Relaxed structures: P21/c PrCuS2(001) on P63/mmc LaSeF(0001)

2 cells of PrCuS2(001) on 6 of LaSeF(0001), with [010] along [01-10]; the film is strained by +0.9% and −3.4% in the plane and +1.3% along its normal. The learned potential PET-MAD placed the film on the substrate, for up to three pairs of terminations. DFT then relaxed up to 6 Å on each side of the interface, with the rest of the substrate held and the rest of the film rigid, and the same atoms of each slab alone.

The interface (28 Cu, 30 F, 30 La, 28 Pr, 56 S and 30 Se atoms), relaxed in r2SCAN+rVV10:
202
Lattice="-6.308 -3.642 0 6.308 -10.9259 0 0 0 60.48" pbc="T T F"
Se -1.974 -10.852 7.706
Se -4.077 -7.21 7.706
Se -6.18 -3.568 7.706
F 1.833 -8.653 8.992
F -0.27 -5.011 8.992
F -2.372 -1.369 8.992
La 4.299 -9.659 9.292
La 2.196 -6.018 9.292
La 0.093 -2.376 9.292
F 0.099 -12.086 9.63
F -2.004 -8.444 9.63
F -4.106 -4.803 9.63
La -0.099 -9.772 9.735
La -2.202 -6.13 9.735
La -4.304 -2.488 9.735
Se 2.168 -10.886 11.567
Se 4.134 -7.325 11.602
Se 0.065 -7.244 11.567
Se 2.031 -3.683 11.602
Se -2.038 -3.602 11.567
Se -0.072 -0.041 11.602
La 0 -12.14 13.634
F 0 -9.712 13.634
F 4.205 -9.712 13.634
La -2.103 -8.498 13.634
La 2.103 -8.498 13.634
F -2.103 -6.07 13.634
F 2.103 -6.07 13.634
La -4.205 -4.856 13.634
La 0 -4.856 13.634
F -4.205 -2.428 13.634
F 0 -2.428 13.634
La -2.103 -1.214 13.634
Se 2.103 -10.926 15.683
Se 0 -7.284 15.683
Se 4.205 -7.284 15.683
Se -2.103 -3.642 15.683
Se 2.103 -3.642 15.683
Se 0 0 15.683
F 0 -12.14 17.731
La 0 -9.712 17.731
La 4.205 -9.712 17.731
F -2.103 -8.498 17.731
F 2.103 -8.498 17.731
La -2.103 -6.07 17.731
La 2.103 -6.07 17.731
F -4.205 -4.856 17.731
F 0 -4.856 17.731
La -4.205 -2.428 17.731
La 0 -2.428 17.731
F -2.103 -1.214 17.731
Se 2.103 -10.926 19.779
Se 0 -7.284 19.779
Se 4.205 -7.284 19.779
Se -2.103 -3.642 19.779
Se 2.103 -3.642 19.779
Se 0 0 19.779
La 0 -12.14 21.828
F 0 -9.712 21.828
F 4.205 -9.712 21.828
La -2.103 -8.498 21.828
La 2.103 -8.498 21.828
F -2.103 -6.07 21.828
F 2.103 -6.07 21.828
La -4.205 -4.856 21.828
La 0 -4.856 21.828
F -4.205 -2.428 21.828
F 0 -2.428 21.828
La -2.103 -1.214 21.828
Se -2.087 -10.902 23.892
Se 2.099 -10.947 23.859
Se -4.159 -7.261 23.897
Se -0.05 -7.288 23.869
Se -6.286 -3.644 23.864
Se -2.13 -3.629 23.905
F 2.071 -8.422 25.814
F -0.031 -4.887 25.815
La 2.217 -13.237 25.923
La -0.009 -9.714 25.899
La 4.104 -9.634 25.912
La 0.06 -2.49 25.856
La -2.129 -6.096 25.988
La 2.072 -6.048 26.046
F -0.039 -12.363 26.093
F -2.124 -8.552 26.122
F -1.875 -1.083 26.139
F -4.327 -4.672 26.186
Se 2.024 -10.87 27.669
S 1.942 -3.532 27.81
Se 0.054 -7.251 27.969
Se -1.945 -3.532 28.052
S 4.143 -7.633 28.156
Cu 0.201 -4.725 28.693
Cu 4.438 -9.441 29.738
S 0.381 -13.739 30.022
Pr 0.136 -10.766 29.956
Pr -2.821 -5.763 29.973
Pr 2.19 -6.97 30.401
S -2.344 -8.463 30.472
Pr -1.073 -1.635 30.627
S 2.978 -10.955 30.727
S -0.097 -5.406 30.822
Cu 2.071 -12.885 31.613
Cu -0.901 -7.278 31.846
S 0.705 -8.878 31.939
S 4.539 -7.987 31.887
S -2.653 -3.577 31.868
S 1.395 -2.496 31.854
Cu -0.295 -13.387 32.268
Cu -3.502 -7.896 32.342
Pr 2.932 -9.803 33.422
Pr -0.235 -4.308 33.441
S 2.109 -6.017 33.642
S -1.039 -0.604 33.55
S 1.502 -12.303 33.893
Pr -1.34 -9.644 34
S -1.647 -6.797 33.999
Pr -4.486 -4.22 34.01
Cu 3.542 -12.462 35.049
Cu 0.388 -6.999 35.049
S 1.066 -9.141 35.449
S 4.477 -8.478 35.442
S -2.088 -3.678 35.449
S 1.323 -3.015 35.442
Cu 5.151 -10.622 35.844
Cu 1.997 -5.159 35.844
Pr 0.607 -11.627 36.82
Pr -2.547 -6.165 36.82
S -2.282 -9.012 37.007
S -5.436 -3.549 37.007
S 3.459 -11.652 37.332
S 0.305 -6.189 37.332
Pr 2.634 -7.859 37.514
Pr -0.52 -2.396 37.514
Cu -0.522 -8.053 38.492
Cu -3.676 -2.59 38.492
S -1.274 -12.323 38.887
S 0.971 -9.726 38.889
S -4.428 -6.86 38.887
S -2.183 -4.263 38.889
Cu 0.215 -13.998 39.287
Cu -2.939 -8.536 39.287
Pr 3.371 -10.552 40.26
Pr 0.217 -5.089 40.26
S 2.543 -6.758 40.45
S -0.611 -1.295 40.45
S 1.977 -13.04 40.768
S -1.177 -7.577 40.768
Pr -0.915 -10.424 40.96
Pr -4.069 -4.961 40.96
Cu 0.846 -7.792 41.933
Cu -2.308 -2.329 41.933
S 1.524 -9.934 42.333
S 4.935 -9.271 42.326
S -1.63 -4.471 42.333
S 1.781 -3.808 42.326
Cu 2.455 -5.952 42.728
Cu -0.7 -0.489 42.728
Pr 1.065 -12.421 43.704
Pr -2.089 -6.958 43.704
S -1.824 -9.805 43.891
S -4.978 -4.342 43.891
S 0.763 -6.982 44.216
S -2.392 -1.519 44.216
Pr 3.092 -8.652 44.398
Pr -0.062 -3.189 44.398
Cu -0.065 -8.846 45.376
Cu -3.219 -3.383 45.376
S -0.817 -13.116 45.771
S 1.429 -10.519 45.773
S -3.97 -7.653 45.771
S -1.725 -5.056 45.773
Cu -2.481 -9.329 46.171
Cu -5.635 -3.866 46.171
Pr 3.844 -11.334 47.16
Pr 0.69 -5.871 47.16
S 2.994 -7.546 47.31
S -0.16 -2.083 47.31
S -0.744 -8.358 47.629
S -3.898 -2.895 47.629
Pr -0.488 -11.22 47.863
Pr -3.642 -5.757 47.863
Cu 1.248 -8.564 48.819
Cu -1.906 -3.101 48.819
S 1.972 -10.728 49.232
S -1.182 -5.265 49.232
S 5.423 -10.032 49.359
S 2.269 -4.569 49.359
Cu 2.932 -6.749 49.531
Cu -0.222 -1.286 49.531
Pr 1.63 -13.184 50.727
Pr -1.524 -7.721 50.727
S -1.583 -10.577 50.937
S -4.737 -5.114 50.937
S 1.287 -7.761 51.017
S -1.867 -2.298 51.017
Cu 0.573 -10.048 51.142
Cu -2.581 -4.585 51.142
Pr 3.466 -9.552 51.319
Pr 0.312 -4.089 51.319
S 1.732 -11.235 52.708
S -1.422 -5.772 52.708

The strained slab of P21/c PrCuS2(001) alone (28 Cu, 28 Pr and 56 S atoms), relaxed in r2SCAN+rVV10:
112
Lattice="-6.308 -3.642 0 6.308 -10.9259 0 0 0 38.4" pbc="T T F"
S 3.944 -7.793 7.175
S 0.79 -2.33 7.175
Pr -0.022 -10.871 8.528
Pr -3.176 -5.408 8.528
Cu 4.428 -9.51 8.552
Cu 1.274 -4.047 8.552
S 0.445 -13.604 8.817
S -2.709 -8.142 8.817
S 2.889 -11.044 8.955
S -0.265 -5.581 8.955
Pr 2.253 -6.938 9.208
Pr -0.901 -1.475 9.208
Cu 2.137 -12.72 10.318
Cu -1.017 -7.257 10.318
S 0.553 -8.91 10.477
S -2.601 -3.447 10.477
S -1.747 -11.509 10.643
S -4.901 -6.046 10.643
Cu -0.281 -13.257 10.989
Cu -3.435 -7.794 10.989
Pr 2.88 -9.776 11.941
Pr -0.274 -4.313 11.941
S 5.232 -11.434 12.177
S 2.078 -5.971 12.177
S 1.502 -12.224 12.538
S -1.652 -6.761 12.538
Pr -1.359 -9.586 12.676
Pr -4.513 -4.123 12.676
Cu 3.54 -12.436 13.64
Cu 0.386 -6.973 13.64
S 1.064 -9.115 14.04
S 4.475 -8.452 14.033
S -2.09 -3.652 14.04
S 1.321 -2.989 14.033
Cu 5.148 -10.596 14.435
Cu 1.994 -5.133 14.435
Pr 0.604 -11.602 15.41
Pr -2.55 -6.139 15.41
S -2.284 -8.986 15.597
S -5.438 -3.523 15.597
S 3.456 -11.626 15.922
S 0.302 -6.163 15.922
Pr 2.632 -7.833 16.105
Pr -0.522 -2.371 16.105
Cu -0.525 -8.027 17.083
Cu -3.679 -2.564 17.083
S -1.277 -12.297 17.478
S 0.969 -9.7 17.479
S -4.431 -6.834 17.478
S -2.186 -4.237 17.479
Cu 0.213 -13.973 17.878
Cu -2.941 -8.51 17.878
Pr 3.369 -10.526 18.851
Pr 0.215 -5.063 18.851
S 2.541 -6.732 19.041
S -0.613 -1.269 19.041
S 1.974 -13.014 19.358
S -1.179 -7.551 19.358
Pr -0.918 -10.398 19.551
Pr -4.072 -4.935 19.551
Cu 0.844 -7.766 20.524
Cu -2.31 -2.303 20.524
S 1.522 -9.908 20.924
S 4.933 -9.245 20.917
S -1.633 -4.446 20.924
S 1.779 -3.782 20.917
Cu 2.452 -5.926 21.319
Cu -0.702 -0.463 21.319
Pr 1.062 -12.395 22.294
Pr -2.092 -6.932 22.294
S -1.826 -9.78 22.482
S -4.98 -4.317 22.482
S 0.76 -6.956 22.807
S -2.394 -1.493 22.807
Pr 3.09 -8.627 22.989
Pr -0.064 -3.164 22.989
Cu -0.067 -8.821 23.967
Cu -3.221 -3.358 23.967
S -0.819 -13.09 24.362
S 1.426 -10.493 24.363
S -3.973 -7.628 24.362
S -1.728 -5.03 24.363
Cu -2.483 -9.303 24.762
Cu -5.637 -3.84 24.762
Pr 3.842 -11.308 25.751
Pr 0.688 -5.845 25.751
S 2.991 -7.52 25.901
S -0.163 -2.057 25.901
S -0.746 -8.332 26.22
S -3.9 -2.869 26.22
Pr -0.491 -11.194 26.454
Pr -3.645 -5.731 26.454
Cu 1.246 -8.538 27.41
Cu -1.908 -3.075 27.41
S 1.97 -10.702 27.822
S -1.184 -5.239 27.822
S 5.421 -10.006 27.95
S 2.267 -4.543 27.95
Cu 2.93 -6.723 28.121
Cu -0.224 -1.26 28.121
Pr 1.627 -13.158 29.318
Pr -1.527 -7.695 29.318
S -1.585 -10.552 29.527
S -4.739 -5.089 29.527
S 1.285 -7.735 29.607
S -1.869 -2.272 29.607
Cu 0.57 -10.022 29.733
Cu -2.583 -4.559 29.733
Pr 3.464 -9.526 29.91
Pr 0.31 -4.063 29.91
S 1.729 -11.209 31.298
S -1.425 -5.746 31.298

The interface (28 Cu, 30 F, 30 La, 28 Pr, 56 S and 30 Se atoms), relaxed in r2SCAN+rVV10:
202
Lattice="-6.308 -3.642 0 6.308 -10.9259 0 0 0 60.48" pbc="T T F"
F 0.569 -11.816 7.054
F -1.533 -8.174 7.054
F -3.636 -4.532 7.054
La -0.212 -9.84 8.162
La -2.314 -6.198 8.162
La -4.417 -2.556 8.162
Se 2.068 -10.947 9.76
Se -0.035 -7.305 9.76
Se 4.205 -7.284 9.837
Se -2.137 -3.663 9.76
Se 2.102 -3.642 9.837
Se -0.001 0 9.837
F 4.189 -9.725 11.833
La 2.117 -8.495 11.831
F 2.086 -6.083 11.833
La 0.014 -4.853 11.831
F -0.017 -2.442 11.833
La -2.089 -1.211 11.831
La -0.004 -12.146 11.853
F 0.03 -9.697 11.87
La -2.107 -8.504 11.853
F -2.073 -6.056 11.87
La -4.209 -4.863 11.853
F -4.175 -2.413 11.87
Se 2.103 -10.926 13.901
Se 0 -7.284 13.901
Se 4.205 -7.284 13.901
Se -2.103 -3.642 13.901
Se 2.103 -3.642 13.901
Se 0 0 13.901
F 0 -12.14 15.949
La 0 -9.712 15.949
La 4.205 -9.712 15.949
F -2.103 -8.498 15.949
F 2.103 -8.498 15.949
La -2.103 -6.07 15.949
La 2.103 -6.07 15.949
F -4.205 -4.856 15.949
F 0 -4.856 15.949
La -4.205 -2.428 15.949
La 0 -2.428 15.949
F -2.103 -1.214 15.949
Se 2.103 -10.926 17.997
Se 0 -7.284 17.997
Se 4.205 -7.284 17.997
Se -2.103 -3.642 17.997
Se 2.103 -3.642 17.997
Se 0 0 17.997
La 0 -12.14 20.045
F 0 -9.712 20.045
F 4.205 -9.712 20.045
La -2.103 -8.498 20.045
La 2.103 -8.498 20.045
F -2.103 -6.07 20.045
F 2.103 -6.07 20.045
La -4.205 -4.856 20.045
La 0 -4.856 20.045
F -4.205 -2.428 20.045
F 0 -2.428 20.045
La -2.103 -1.214 20.045
Se 2.103 -10.926 22.094
Se 0 -7.284 22.094
Se 4.205 -7.284 22.094
Se -2.103 -3.642 22.094
Se 2.103 -3.642 22.094
Se 0 0 22.094
F 0.033 -12.152 24.055
La 0.057 -9.722 24.123
La 4.239 -9.736 24.119
F 2.151 -8.505 24.121
La 2.038 -6.104 24.084
F -4.227 -4.864 24.128
F -0.035 -4.804 24.12
La -0.022 -2.408 24.137
La -2.103 -6.029 24.185
La -4.176 -2.424 24.217
F -2.065 -1.223 24.249
F -2.169 -8.536 24.443
Se 0.085 -7.207 26.102
Se 0.114 -14.43 26.22
Se -1.973 -11.144 26.151
Se 2.119 -10.893 26.207
Se 1.902 -3.612 26.184
Se -2.231 -3.74 26.42
La -2.079 -8.553 27.369
La 0.225 -11.938 27.919
La -4.282 -5.015 27.98
F -0.145 -9.43 28.576
F -2.814 -7.13 29.108
S 2.767 -6.613 29.259
S -0.525 -1.035 29.277
F 1.723 -13.399 29.437
Pr 0.988 -8.424 30.41
Pr -2.412 -2.598 30.573
Cu 3.953 -7.881 30.713
S -0.148 -4.501 30.814
S 3.205 -10.146 30.897
Cu 0.576 -2.297 30.85
S -0.223 -11.022 31.058
Pr -3.609 -8.152 31.16
S -3.647 -5.2 31.174
Pr -0.192 -13.792 31.387
Cu -1.648 -5.579 32.304
Cu 1.596 -11.031 32.449
S -1.002 -7.795 32.39
S 2.434 -7.065 32.598
S 2.208 -13.2 32.775
S -0.763 -1.637 32.778
Cu 3.231 -9.186 33.017
Cu 0.035 -3.802 33.052
Pr -1.456 -10.179 34.005
Pr -4.542 -4.791 34.084
S 2.016 -4.021 34.246
S 5.167 -9.394 34.258
S 1.373 -10.199 34.626
S -1.718 -4.834 34.588
Pr 0.573 -6.521 34.664
Pr 3.714 -11.839 34.823
Cu 0.572 -12.113 35.721
Cu -2.582 -6.65 35.721
S -1.065 -8.308 36.12
S 2.963 -7.289 36.113
S -4.219 -2.845 36.12
S -0.191 -1.826 36.113
Cu 4.483 -8.944 36.515
Cu 1.329 -3.481 36.515
Pr 1.318 -9.153 37.491
Pr -1.837 -3.69 37.491
S 3.651 -10.807 37.678
S 0.497 -5.344 37.678
S -0.088 -11.635 38.003
S -3.241 -6.172 38.003
Pr -2.959 -9.025 38.185
Pr -6.113 -3.562 38.185
Cu 1.941 -11.851 39.163
Cu -1.213 -6.388 39.163
S -0.511 -8.518 39.56
S 2.861 -7.872 39.559
S -3.665 -3.055 39.56
S -0.293 -2.409 39.559
Cu 3.567 -10 39.959
Cu 0.413 -4.537 39.959
Pr -0.996 -11.009 40.931
Pr -4.15 -5.546 40.931
S 5.594 -10.216 41.121
S 2.44 -4.753 41.121
S 1.856 -11.046 41.439
S -1.298 -5.583 41.439
Pr 1.036 -7.234 41.632
Pr -2.118 -1.771 41.632
Cu 1.03 -12.906 42.605
Cu -2.124 -7.443 42.605
S -0.607 -9.101 43.005
S 3.421 -8.082 42.998
S -3.761 -3.638 43.005
S 0.266 -2.619 42.998
Cu 4.941 -9.737 43.4
Cu 1.787 -4.274 43.4
Pr 1.776 -9.947 44.375
Pr -1.379 -4.484 44.375
S 4.109 -11.6 44.562
S 0.955 -6.137 44.562
S 0.371 -12.428 44.887
S -2.784 -6.965 44.887
Pr -2.501 -9.818 45.07
Pr -5.655 -4.355 45.07
Cu 2.399 -12.645 46.047
Cu -0.755 -7.182 46.047
S -0.053 -9.311 46.444
S 3.319 -8.665 46.443
S -3.207 -3.848 46.444
S 0.164 -3.202 46.443
Cu 4.024 -10.793 46.843
Cu 0.871 -5.33 46.843
Pr -0.555 -11.81 47.831
Pr -3.709 -6.347 47.831
S 6.052 -11.001 47.982
S 2.898 -5.538 47.982
S 2.315 -11.812 48.3
S -0.839 -6.349 48.3
Pr 1.512 -8.001 48.534
Pr -1.642 -2.538 48.534
Cu 1.498 -13.64 49.491
Cu -1.656 -8.177 49.491
S -0.144 -9.886 49.903
S -3.298 -4.423 49.903
S 3.835 -8.885 50.03
S 0.681 -3.422 50.03
Cu 5.392 -10.549 50.202
Cu 2.238 -5.086 50.202
Pr 2.154 -10.818 51.398
Pr -1 -5.355 51.398
S 1.503 -6.732 51.608
S -1.651 -1.269 51.608
S 0.783 -13.273 51.688
S -2.371 -7.81 51.688
Cu -0.033 -8.334 51.814
Cu -3.187 -2.872 51.814
Pr -1.91 -10.592 51.99
Pr -5.064 -5.129 51.99
S 0.415 -9.931 53.379
S -2.739 -4.468 53.379
